Relaxed structures: Co3N

In Co3N, one N atom in 6 was replaced by C, O or P. All runs used one cell of 24 atoms, in which the atoms and the lattice relaxed.

C substituting for N in Co3N (P6322), 1 in 6, spin-polarized, relaxed in PBEsol:
{"group": "R32", "cell": {"a": 7.731, "c": 12.842}, "sites": [["C", "3a", 0, 0, 0], ["Co", "18f", 0.1073, 0.5593, 0.7506], ["Co", "18f", 0.1078, 0.558, 0.4166], ["Co", "18f", 0.1087, 0.557, 0.0828], ["N", "6c", 0, 0, 0.3329], ["N", "9e", 0, 0.3338, 0.5]]}

C substituting for N in Co3N (P6322), 1 in 6, spin-polarized, relaxed in r2SCAN (doubtful):
{"group": "R32", "cell": {"a": 7.855, "c": 12.841}, "sites": [["C", "3a", 0, 0, 0], ["Co", "18f", 0.1062, 0.8808, 0.0832], ["Co", "18f", 0.107, 0.5581, 0.4162], ["Co", "18f", 0.109, 0.557, 0.0826], ["N", "6c", 0, 0, 0.3327], ["N", "9e", 0, 0.3348, 0.5]]}

O substituting for N in Co3N (P6322), 1 in 6, spin-polarized, relaxed in PBEsol:
{"group": "R32", "cell": {"a": 7.771, "c": 12.815}, "sites": [["Co", "18f", 0.102, 0.5559, 0.752], ["Co", "18f", 0.1067, 0.5553, 0.4169], ["Co", "18f", 0.1079, 0.8839, 0.4159], ["N", "6c", 0, 0, 0.3314], ["N", "9e", 0, 0.3307, 0.5], ["O", "3a", 0, 0, 0]]}

O substituting for N in Co3N (P6322), 1 in 6, spin-polarized, relaxed in r2SCAN (doubtful):
{"group": "R32", "cell": {"a": 7.994, "c": 12.821}, "sites": [["Co", "18f", 0.0847, 0.5615, 0.2496], ["Co", "18f", 0.1031, 0.887, 0.2534], ["Co", "18f", 0.1074, 0.2213, 0.9183], ["N", "6c", 0, 0, 0.1704], ["N", "9d", 0, 0.3472, 0], ["O", "3b", 0, 0, 0.5]]}

O substituting for N in Co3N (P6322), 1 in 6, spin-polarized, relaxed in HSE12 (doubtful):
{"group": "R32", "cell": {"a": 8.285, "c": 13.509}, "sites": [["Co", "18f", 0.0879, 0.5604, 0.7532], ["Co", "18f", 0.0953, 0.5489, 0.0847], ["Co", "18f", 0.1034, 0.2091, 0.7491], ["N", "6c", 0, 0, 0.3488], ["N", "9e", 0, 0.3554, 0.5], ["O", "3a", 0, 0, 0]]}

P substituting for N in Co3N (P6322), 1 in 6, spin-polarized, relaxed in PBEsol:
{"group": "R32", "cell": {"a": 7.842, "c": 13.036}, "sites": [["Co", "18f", 0.0848, 0.5585, 0.7591], ["Co", "18f", 0.1033, 0.5476, 0.4172], ["Co", "18f", 0.1095, 0.2211, 0.4104], ["N", "6c", 0, 0, 0.3266], ["N", "9e", 0, 0.3248, 0.5], ["P", "3a", 0, 0, 0]]}

P substituting for N in Co3N (P6322), 1 in 6, spin-polarized, relaxed in r2SCAN (doubtful):
{"group": "R32", "cell": {"a": 7.915, "c": 13.307}, "sites": [["Co", "18f", 0.0867, 0.5634, 0.7614], ["Co", "18f", 0.1, 0.5443, 0.413], ["Co", "18f", 0.1054, 0.2239, 0.4091], ["N", "6c", 0, 0, 0.3302], ["N", "9e", 0, 0.3283, 0.5], ["P", "3a", 0, 0, 0]]}
